Relaxed structures: Nb4Pt

In Nb4Pt, a fraction x of the Nb atoms was replaced by Ta. Every composition used one cell of 10 atoms with 8 of these sites, and the atoms and the lattice relaxed.

Nb4Pt (Fmmm), relaxed in BEEF-vdW (VASP):
{"group": "Fmmm", "cell": {"a": 3.473, "b": 4.448, "c": 22.812}, "sites": [["Nb", "8i", 0, 0, 0.1975], ["Nb", "8i", 0, 0, 0.4048], ["Pt", "4a", 0, 0, 0]]}

Nb4Pt (Fmmm), relaxed in r2SCAN+D3(BJ)+SOC (our DFT code):
{"group": "Fmmm", "cell": {"a": 3.462, "b": 4.356, "c": 22.652}, "sites": [["Nb", "8i", 0, 0, 0.1972], ["Nb", "8i", 0, 0, 0.406], ["Pt", "4a", 0, 0, 0]]}

Ta3Nb5Pt2 (Amm2), relaxed in PBEsol (our DFT code):
{"group": "Amm2", "cell": {"a": 3.472, "b": 4.369, "c": 22.405}, "sites": [["Nb", "2a", 0, 0, 0.1973], ["Nb", "2a", 0, 0, 0.5941], ["Nb", "2a", 0, 0, 0.8034], ["Nb", "2b", 0.5, 0, 0.3023], ["Nb", "2b", 0.5, 0, 0.9058], ["Pt", "2a", 0, 0, 0.001], ["Pt", "2b", 0.5, 0, 0.4991], ["Ta", "2a", 0, 0, 0.4056], ["Ta", "2b", 0.5, 0, 0.0948], ["Ta", "2b", 0.5, 0, 0.6967]]}

Ta3Nb5Pt2 (Amm2), relaxed in BEEF-vdW (VASP):
{"group": "Amm2", "cell": {"a": 3.515, "b": 4.451, "c": 22.61}, "sites": [["Nb", "2a", 0, 0, 0.1973], ["Nb", "2a", 0, 0, 0.5945], ["Nb", "2a", 0, 0, 0.8036], ["Nb", "2b", 0.5, 0, 0.3021], ["Nb", "2b", 0.5, 0, 0.9053], ["Pt", "2a", 0, 0, 0.0014], ["Pt", "2b", 0.5, 0, 0.4987], ["Ta", "2a", 0, 0, 0.4048], ["Ta", "2b", 0.5, 0, 0.0957], ["Ta", "2b", 0.5, 0, 0.6966]]}

Ta3Nb5Pt2 (Amm2), relaxed in HSE06 (our DFT code):
{"group": "Amm2", "cell": {"a": 3.547, "b": 4.341, "c": 22.49}, "sites": [["Nb", "2a", 0, 0, 0.1965], ["Nb", "2a", 0, 0, 0.5928], ["Nb", "2a", 0, 0, 0.805], ["Nb", "2b", 0.5, 0, 0.3029], ["Nb", "2b", 0.5, 0, 0.907], ["Pt", "2a", 0, 0, 0.0015], ["Pt", "2b", 0.5, 0, 0.4985], ["Ta", "2a", 0, 0, 0.4063], ["Ta", "2b", 0.5, 0, 0.0942], ["Ta", "2b", 0.5, 0, 0.6952]]}

Ta5Nb3Pt2 (Amm2), relaxed in PBEsol (our DFT code):
{"group": "Amm2", "cell": {"a": 3.502, "b": 4.365, "c": 22.287}, "sites": [["Nb", "2a", 0, 0, 0.1967], ["Nb", "2a", 0, 0, 0.4057], ["Nb", "2a", 0, 0, 0.8029], ["Pt", "2a", 0, 0, 0.0001], ["Pt", "2b", 0.5, 0, 0.5006], ["Ta", "2a", 0, 0, 0.594], ["Ta", "2b", 0.5, 0, 0.0946], ["Ta", "2b", 0.5, 0, 0.3029], ["Ta", "2b", 0.5, 0, 0.6968], ["Ta", "2b", 0.5, 0, 0.9057]]}

Ta5Nb3Pt2 (Amm2), relaxed in BEEF-vdW (VASP):
{"group": "Amm2", "cell": {"a": 3.549, "b": 4.445, "c": 22.478}, "sites": [["Nb", "2a", 0, 0, 0.1965], ["Nb", "2a", 0, 0, 0.4052], ["Nb", "2a", 0, 0, 0.803], ["Pt", "2a", 0, 0, 0.0001], ["Pt", "2b", 0.5, 0, 0.5007], ["Ta", "2a", 0, 0, 0.5946], ["Ta", "2b", 0.5, 0, 0.0952], ["Ta", "2b", 0.5, 0, 0.3028], ["Ta", "2b", 0.5, 0, 0.6969], ["Ta", "2b", 0.5, 0, 0.905]]}

Ta5Nb3Pt2 (Amm2), relaxed in r2SCAN+D3(BJ)+SOC (our DFT code):
{"group": "Amm2", "cell": {"a": 3.529, "b": 4.36, "c": 22.283}, "sites": [["Nb", "2a", 0, 0, 0.1962], ["Nb", "2a", 0, 0, 0.406], ["Nb", "2a", 0, 0, 0.8033], ["Pt", "2a", 0, 0, 0.0002], ["Pt", "2b", 0.5, 0, 0.5008], ["Ta", "2a", 0, 0, 0.5936], ["Ta", "2b", 0.5, 0, 0.0943], ["Ta", "2b", 0.5, 0, 0.3031], ["Ta", "2b", 0.5, 0, 0.6965], ["Ta", "2b", 0.5, 0, 0.9061]]}

Ta5Nb3Pt2 (Amm2), relaxed in HSE06 (our DFT code):
{"group": "Amm2", "cell": {"a": 3.57, "b": 4.349, "c": 22.365}, "sites": [["Nb", "2a", 0, 0, 0.1954], ["Nb", "2a", 0, 0, 0.4063], ["Nb", "2a", 0, 0, 0.8042], ["Pt", "2a", 0, 0, 0.0003], ["Pt", "2b", 0.5, 0, 0.5004], ["Ta", "2a", 0, 0, 0.5931], ["Ta", "2b", 0.5, 0, 0.094], ["Ta", "2b", 0.5, 0, 0.3037], ["Ta", "2b", 0.5, 0, 0.696], ["Ta", "2b", 0.5, 0, 0.9066]]}

Ta7NbPt2 (Amm2), relaxed in PBEsol (our DFT code):
{"group": "Amm2", "cell": {"a": 3.526, "b": 4.366, "c": 22.174}, "sites": [["Nb", "2a", 0, 0, 0.803], ["Pt", "2a", 0, 0, 0.9994], ["Pt", "2b", 0.5, 0, 0.5007], ["Ta", "2a", 0, 0, 0.1961], ["Ta", "2a", 0, 0, 0.4065], ["Ta", "2a", 0, 0, 0.5949], ["Ta", "2b", 0.5, 0, 0.0939], ["Ta", "2b", 0.5, 0, 0.3033], ["Ta", "2b", 0.5, 0, 0.6973], ["Ta", "2b", 0.5, 0, 0.905]]}

Ta7NbPt2 (Amm2), relaxed in BEEF-vdW (VASP):
{"group": "Amm2", "cell": {"a": 3.564, "b": 4.462, "c": 22.339}, "sites": [["Nb", "2a", 0, 0, 0.8029], ["Pt", "2a", 0, 0, 0.9991], ["Pt", "2b", 0.5, 0, 0.5009], ["Ta", "2a", 0, 0, 0.196], ["Ta", "2a", 0, 0, 0.4058], ["Ta", "2a", 0, 0, 0.5958], ["Ta", "2b", 0.5, 0, 0.0946], ["Ta", "2b", 0.5, 0, 0.3032], ["Ta", "2b", 0.5, 0, 0.6976], ["Ta", "2b", 0.5, 0, 0.904]]}

Ta7NbPt2 (Amm2), relaxed in HSE06 (our DFT code):
{"group": "Amm2", "cell": {"a": 3.604, "b": 4.352, "c": 22.206}, "sites": [["Nb", "2a", 0, 0, 0.8038], ["Pt", "2a", 0, 0, 0.9981], ["Pt", "2b", 0.5, 0, 0.502], ["Ta", "2a", 0, 0, 0.1942], ["Ta", "2a", 0, 0, 0.4077], ["Ta", "2a", 0, 0, 0.5949], ["Ta", "2b", 0.5, 0, 0.0927], ["Ta", "2b", 0.5, 0, 0.3047], ["Ta", "2b", 0.5, 0, 0.6969], ["Ta", "2b", 0.5, 0, 0.905]]}

Ta4Pt (Fmmm), relaxed in PBEsol (our DFT code):
{"group": "Fmmm", "cell": {"a": 3.537, "b": 4.37, "c": 22.106}, "sites": [["Pt", "4a", 0, 0, 0], ["Ta", "8i", 0, 0, 0.1968], ["Ta", "8i", 0, 0, 0.4056]]}

Ta4Pt (Fmmm), relaxed in BEEF-vdW (VASP):
{"group": "Fmmm", "cell": {"a": 3.555, "b": 4.504, "c": 22.213}, "sites": [["Pt", "4a", 0, 0, 0], ["Ta", "8i", 0, 0, 0.1973], ["Ta", "8i", 0, 0, 0.4044]]}

Ta4Pt (Fmmm), relaxed in r2SCAN+D3(BJ)+SOC (our DFT code):
{"group": "Fmmm", "cell": {"a": 3.562, "b": 4.376, "c": 22.032}, "sites": [["Pt", "4a", 0, 0, 0], ["Ta", "8i", 0, 0, 0.1966], ["Ta", "8i", 0, 0, 0.4057]]}

Ta4Pt (Fmmm), relaxed in HSE06 (our DFT code):
{"group": "Fmmm", "cell": {"a": 3.62, "b": 4.356, "c": 22.106}, "sites": [["Pt", "4a", 0, 0, 0], ["Ta", "8i", 0, 0, 0.1958], ["Ta", "8i", 0, 0, 0.4061]]}
